Relaxed structures: C2/c Y2GeO5(20-1) on Cc Ga2Se3(010)

2 cells of Y2GeO5(20-1) on 3 of Ga2Se3(010), with [010] along [100]; the film is strained by +4.7% and −1.9% in the plane and −0.6% along its normal. The learned potential PET-MAD placed the film on the substrate, for up to three pairs of terminations. DFT then relaxed up to 6 Å on each side of the interface, with the rest of the substrate held and the rest of the film rigid, and the same atoms of each slab alone.

The interface (48 Ga, 20 Ge, 100 O, 72 Se and 40 Y atoms), relaxed in r2SCAN+rVV10:
280
Lattice="-2.1419 6.3271 0 -17.8313 -6.3271 0 0 0 53.76" pbc="T T F"
Se -15.631 -0.99 6.554
Se -8.973 -0.99 6.554
Se -4.457 5.337 6.554
Se -17.715 -4.035 6.706
Se -13.199 2.292 6.706
Se -6.541 2.292 6.706
Ga -13.683 0.073 7.161
Ga -7.025 0.073 7.161
Ga -0.367 0.073 7.161
Se -14.54 -4.092 8.539
Se -10.024 2.235 8.539
Se -3.367 2.235 8.539
Ga -12.229 -3.347 8.642
Ga -16.551 -0.25 8.622
Ga -9.893 -0.25 8.622
Ga -3.235 -0.25 8.622
Ga -7.713 2.98 8.642
Ga -1.055 2.98 8.642
Se -18.916 -0.918 8.827
Se -12.258 -0.918 8.827
Se -5.601 -0.918 8.827
Ga -15.561 -3.164 10.565
Se -15.486 -0.834 10.638
Se -8.828 -0.834 10.638
Ga -11.045 3.164 10.565
Ga -4.388 3.164 10.565
Se -4.313 5.493 10.638
Se -17.789 -4.215 10.655
Se -13.273 2.112 10.655
Se -6.615 2.112 10.655
Se -14.466 -4.217 12.499
Se -18.781 -0.83 12.519
Se -12.123 -0.83 12.519
Se -5.466 -0.83 12.519
Se -9.95 2.11 12.499
Se -3.293 2.11 12.499
Ga -12.251 -3.162 12.563
Ga -7.736 3.166 12.563
Ga -1.078 3.165 12.563
Se -15.621 -0.901 14.381
Se -8.963 -0.901 14.381
Se -4.448 5.426 14.381
Ga -15.536 -3.356 14.528
Ga -13.278 -0.193 14.456
Ga -6.62 -0.193 14.456
Ga -11.02 2.971 14.528
Ga -4.362 2.971 14.528
Ga -2.104 6.134 14.456
Se -17.879 -4.064 14.603
Se -13.363 2.263 14.603
Se -6.705 2.263 14.603
Ga -16.651 0.002 16.421
Ga -9.994 0.002 16.421
Ga -3.336 0.002 16.421
Se -14.381 -3.994 16.465
Se -18.866 -1.053 16.485
Se -12.208 -1.053 16.485
Se -5.551 -1.053 16.485
Se -9.865 2.333 16.465
Se -3.208 2.333 16.465
Se -15.537 -1.053 18.332
Se -8.879 -1.053 18.332
Se -4.364 5.274 18.332
Se -17.71 -3.994 18.352
Ga -13.322 0.002 18.396
Ga -6.665 0.002 18.396
Ga -0.007 0.002 18.396
Se -13.194 2.333 18.352
Se -6.537 2.333 18.352
Se -14.55 -4.064 20.214
Se -10.034 2.263 20.214
Se -3.377 2.263 20.214
Ga -12.207 -3.356 20.289
Ga -7.691 2.971 20.289
Ga -1.033 2.971 20.289
Se -18.95 -0.901 20.436
Se -12.292 -0.901 20.436
Se -5.634 -0.901 20.436
Ga -16.607 -0.193 20.361
Ga -9.949 -0.193 20.361
Ga -3.291 -0.193 20.361
Se -17.795 -4.217 22.318
Ga -15.58 -3.162 22.254
Ga -8.923 -3.162 22.254
Se -15.452 -0.83 22.298
Se -8.794 -0.83 22.298
Se -13.279 2.11 22.318
Se -6.621 2.11 22.318
Ga -4.407 3.166 22.254
Se -4.279 5.497 22.298
Se -5.574 -0.912 24.086
Se -18.675 -0.768 24.082
Se -9.978 2.037 24.147
Se -14.446 -4.188 24.191
Ga -18.913 -3.08 24.189
Se -3.324 2.236 24.208
Ga -7.786 3.101 24.21
Ga -12.175 -3.201 24.307
Se -12.062 -0.874 24.449
Se -2.299 -0.614 25.948
Ga -19.923 -0.1 25.932
Ga -4.599 3.286 26.044
Ga -15.577 -3.291 26.138
Ga -6.651 -0.422 26.118
Se -17.885 -3.996 26.239
Se -15.629 -0.861 26.247
Se -6.71 2.115 26.192
Ga -10.892 2.996 26.212
Se -13.261 2.215 26.334
Ga -13.264 -0.249 26.365
Se -8.88 -1.034 26.686
Se -5.131 -1.295 27.822
Ga -3.464 0.319 27.948
Se -3.253 2.672 27.886
Se -19.029 -0.881 28.017
Se -9.572 1.945 27.952
Se -14.356 -4.023 28.059
Ga -16.838 -0.072 28.264
Se -12.575 -0.895 28.641
Ga -11.403 1.126 29.125
O -12.588 2.508 29.486
O -3.172 0.535 29.792
O -16.493 -0.706 29.99
O -6.905 -0.846 30.343
Y -7.822 3.668 30.395
Y -15.456 -2.723 30.451
Ge -3.845 2.177 30.486
O -5.605 2.341 30.536
O -17.729 -3.277 30.605
Y -8.928 -1.397 30.644
Y -19.011 -1.513 30.77
O -10.618 0.347 30.804
Ge -11.492 -3.754 30.862
O -10.058 3.108 30.91
O -3.15 3.786 30.929
O -13.252 -3.561 30.964
O -0.464 0.145 31.207
O -8.048 1.687 31.546
O -15.79 -4.646 31.561
Y -2.58 -0.766 31.565
Ge -17.565 -4.673 31.665
Y -12.597 -0.954 31.718
Ge -9.772 1.625 31.742
O -10.864 -2.368 31.754
Y -6.177 0.5 31.839
Y -16.042 0.535 31.872
O -13.485 1.128 31.867
O -4.721 -1.473 31.993
O -14.785 -1.429 32.084
O -3.599 1.311 32.057
O -17.912 -0.839 32.638
O -8.23 -0.748 32.693
O -18.261 -4.332 33.224
O -10.487 1.633 33.303
O -12.634 -0.642 33.818
O -2.575 -0.628 33.754
Y -12.648 1.761 34.018
Y -2.645 1.782 33.986
O -15.359 0.504 34.06
O -5.445 0.459 34.089
Y -4.692 -1.595 34.284
Ge -18.307 -1.28 34.284
Ge -8.359 -1.307 34.325
Y -14.727 -1.61 34.359
O -1.884 3.986 34.446
O -15.049 -3.813 34.582
O -9.671 -2.465 34.645
O -7.195 2.54 34.585
O -12.23 -3.455 34.988
O -16.879 -1.993 35.002
O -6.892 -1.993 35.002
O -4.36 2.854 35.007
Ge -13.593 -4.546 35.209
Y -17.252 -4.227 35.214
Ge -5.749 1.781 35.209
Y -9.407 2.1 35.214
O -18.769 -0.029 35.443
O -8.783 -0.029 35.443
Y -11.428 -1.274 35.538
Y -3.584 5.053 35.538
O -11.518 1.091 35.735
O -1.532 1.091 35.735
O -13.635 -1.409 36.317
O -5.79 4.918 36.317
O -16.066 1.234 36.828
O -6.079 1.234 36.828
O -17.173 -4.438 37.408
O -9.328 1.889 37.408
Y -17.911 -0.028 37.599
Y -7.925 -0.028 37.599
O -10.728 -0.753 37.685
O -2.884 5.574 37.685
Ge -14.253 -1.205 37.929
Ge -4.267 -1.205 37.929
Y -11.559 1.286 37.922
Y -1.572 1.286 37.922
O -11.041 -3.475 38.117
O -16.001 -1.29 38.095
O -6.015 -1.29 38.095
O -3.197 2.852 38.117
O -13.536 0.233 38.631
O -3.549 0.233 38.631
O -18.564 -1.955 38.65
O -8.577 -1.955 38.65
Y -13.014 -4.525 38.826
Ge -10.325 -2.037 38.82
Y -5.169 1.802 38.826
Ge -2.48 4.29 38.82
O -13.856 -2.49 39.067
O -6.012 3.838 39.067
Y -16.65 -3.211 39.151
Y -8.805 3.116 39.151
O -15.248 -5.129 39.341
O -7.404 1.198 39.341
O -10.652 1.851 39.922
O -0.665 1.851 39.922
O -10.941 -1.837 40.433
O -3.096 4.49 40.433
O -13.057 -4.338 41.015
O -5.213 1.989 41.015
Y -13.149 -1.973 41.213
Y -5.304 4.354 41.213
O -15.785 -3.21 41.307
O -7.94 3.117 41.307
Y -15.167 -5.342 41.535
Y -7.323 0.985 41.535
Ge -10.98 1.304 41.542
Ge -0.994 1.304 41.542
O -17.679 -1.248 41.747
O -7.693 -1.248 41.747
O -12.324 0.172 41.783
O -2.337 0.172 41.783
O -14.924 -0.759 42.011
O -4.937 -0.759 42.011
O -17.352 -5.764 42.096
O -9.508 0.563 42.096
Y -9.841 -1.637 42.346
Y -1.997 4.69 42.346
Ge -16.209 -1.904 42.403
Ge -6.222 -1.904 42.403
O -11.37 2.56 42.726
O -1.384 2.56 42.726
Y -14.071 1.259 42.815
Y -4.084 1.259 42.815
O -11.97 -2.666 42.997
O -4.125 3.661 42.997
O -14.131 -4.985 43.547
O -6.287 1.342 43.547
O -16.492 -2.208 44.078
O -6.505 -2.208 44.078
O -9.769 -1.634 44.554
O -13.582 -0.293 44.586
O -3.595 -0.293 44.586
O -1.924 4.693 44.554
Y -18.42 -3.445 44.953
Y -12.039 -2.115 45.044
Y -10.575 2.882 44.953
Y -4.195 4.212 45.044
O -16.637 -4.742 45.055
Ge -14.859 -4.544 45.077
O -8.792 1.585 45.055
Ge -7.014 1.783 45.077
O -14.102 -3.066 45.642
O -12.909 2.29 45.592
O -2.922 2.29 45.592
O -6.258 3.262 45.642
Y -15.586 -1.321 45.997
Y -5.6 -1.321 45.997
Y -19.018 -0.37 46.126
Y -9.032 -0.37 46.126
Ge -13.007 0.584 46.071
Ge -3.021 0.584 46.071
O -11.317 -0.024 46.185
O -1.33 -0.024 46.185
O -16.842 0.449 46.197
O -6.855 0.449 46.197
O -17.733 -2.095 46.5
O -7.746 -2.095 46.5
O -14.06 -0.177 47.196
O -4.073 -0.177 47.196

The strained slab of C2/c Y2GeO5(20-1) alone (20 Ge, 100 O and 40 Y atoms), relaxed in r2SCAN+rVV10:
160
Lattice="-2.1419 6.3271 0 -17.8313 -6.3271 0 0 0 30.72" pbc="T T F"
O -10.519 -3.05 6.57
O -2.676 3.279 6.572
O -16.825 -1.143 7.222
O -6.838 -1.143 7.222
O -13.272 -3.229 7.547
O -5.429 3.094 7.547
O -17.736 -3.675 7.553
Y -15.557 -2.876 7.6
O -9.891 2.651 7.553
Y -7.713 3.45 7.6
Ge -11.578 -3.823 7.682
Y -18.959 -1.89 7.722
Y -8.972 -1.891 7.722
Ge -3.734 2.503 7.682
O -10.486 -0.177 8.087
O -0.499 -0.177 8.087
O -13.815 0.791 8.133
O -3.827 0.789 8.132
O -15.791 -4.85 8.639
O -7.946 1.476 8.639
Ge -17.573 -5.025 8.653
Y -12.554 -1.137 8.684
Ge -9.728 1.302 8.653
Y -4.709 5.189 8.684
Y -16.133 0.207 8.771
Y -6.146 0.207 8.77
O -11.044 -2.963 9.178
O -14.821 -1.612 9.175
O -4.834 -1.612 9.175
O -3.201 3.363 9.179
O -18.073 -1.037 9.651
O -8.086 -1.037 9.651
O -18.289 -4.595 10.187
O -10.444 1.731 10.187
O -12.619 -0.589 10.729
O -2.633 -0.59 10.729
Y -12.656 1.812 10.935
Y -2.67 1.812 10.936
O -15.344 0.537 10.987
O -5.357 0.538 10.986
Ge -18.354 -1.337 11.329
Ge -8.367 -1.337 11.329
Y -14.747 -1.593 11.389
Y -4.761 -1.593 11.389
O -15.058 -3.793 11.618
O -7.214 2.534 11.618
O -9.655 -2.48 11.711
O -1.811 3.847 11.711
O -12.216 -3.461 12.026
O -16.88 -1.992 11.979
O -6.894 -1.992 11.979
O -4.371 2.866 12.027
Ge -13.594 -4.545 12.185
Y -17.253 -4.226 12.191
Ge -5.75 1.782 12.185
Y -9.408 2.101 12.191
O -18.77 -0.028 12.42
O -8.784 -0.028 12.42
Y -11.43 -1.273 12.515
Y -3.585 5.054 12.515
O -11.52 1.092 12.712
O -1.533 1.092 12.712
O -13.636 -1.408 13.294
O -5.792 4.919 13.294
O -16.067 1.235 13.805
O -6.08 1.235 13.805
O -17.174 -4.436 14.385
O -9.329 1.891 14.385
Y -17.912 -0.027 14.576
Y -7.926 -0.027 14.576
O -10.729 -0.751 14.662
O -2.885 5.576 14.662
Ge -14.255 -1.204 14.906
Ge -4.268 -1.204 14.906
Y -11.56 1.288 14.899
Y -1.573 1.288 14.899
O -11.042 -3.473 15.094
O -16.002 -1.288 15.072
O -6.016 -1.288 15.072
O -3.198 2.854 15.094
O -18.565 -1.954 15.627
O -8.578 -1.954 15.627
O -13.537 0.235 15.608
O -3.551 0.235 15.608
Y -13.015 -4.524 15.803
Ge -10.326 -2.035 15.797
Y -5.17 1.803 15.803
Ge -2.481 4.292 15.797
O -13.858 -2.488 16.044
O -6.013 3.839 16.044
Y -16.651 -3.209 16.128
Y -8.806 3.118 16.128
O -15.249 -5.127 16.318
O -7.405 1.2 16.318
O -10.653 1.853 16.899
O -0.667 1.852 16.899
O -10.942 -1.835 17.41
O -3.098 4.492 17.41
O -13.059 -4.336 17.992
O -5.214 1.991 17.992
Y -13.15 -1.972 18.19
Y -5.305 4.355 18.19
O -15.786 -3.209 18.284
O -7.941 3.118 18.284
Y -15.169 -5.341 18.512
Y -7.324 0.986 18.512
Ge -10.981 1.306 18.519
Ge -0.995 1.306 18.519
O -17.68 -1.246 18.724
O -7.694 -1.246 18.724
O -12.325 0.174 18.76
O -2.338 0.174 18.76
O -14.925 -0.758 18.988
O -4.939 -0.758 18.988
O -17.353 -5.762 19.073
O -9.509 0.565 19.073
Y -9.842 -1.635 19.323
Y -1.998 4.692 19.323
Ge -16.21 -1.902 19.38
Ge -6.223 -1.902 19.38
O -11.372 2.561 19.703
O -1.385 2.561 19.703
Y -14.072 1.26 19.792
Y -4.085 1.26 19.792
O -11.971 -2.664 19.974
O -4.126 3.663 19.974
O -14.132 -4.983 20.523
O -6.288 1.344 20.523
O -16.493 -2.207 21.054
O -6.507 -2.207 21.054
O -9.77 -1.632 21.531
O -1.926 4.695 21.531
O -13.583 -0.291 21.563
O -3.596 -0.291 21.563
Y -18.421 -3.443 21.93
Y -10.576 2.884 21.93
O -16.638 -4.74 22.032
Y -12.04 -2.113 22.021
O -8.793 1.587 22.032
Y -4.196 4.214 22.021
Ge -14.86 -4.543 22.054
Ge -7.016 1.784 22.054
O -14.104 -3.064 22.619
O -12.91 2.291 22.569
O -2.923 2.291 22.569
O -6.259 3.263 22.619
Y -15.588 -1.319 22.974
Y -5.601 -1.319 22.974
Ge -13.009 0.586 23.048
Ge -3.022 0.586 23.048
Y -19.02 -0.369 23.103
Y -9.033 -0.369 23.103
O -11.318 -0.023 23.162
O -1.332 -0.023 23.162
O -16.843 0.45 23.174
O -6.857 0.45 23.174
O -17.734 -2.094 23.477
O -7.748 -2.094 23.477
O -14.061 -0.175 24.172
O -4.074 -0.175 24.172
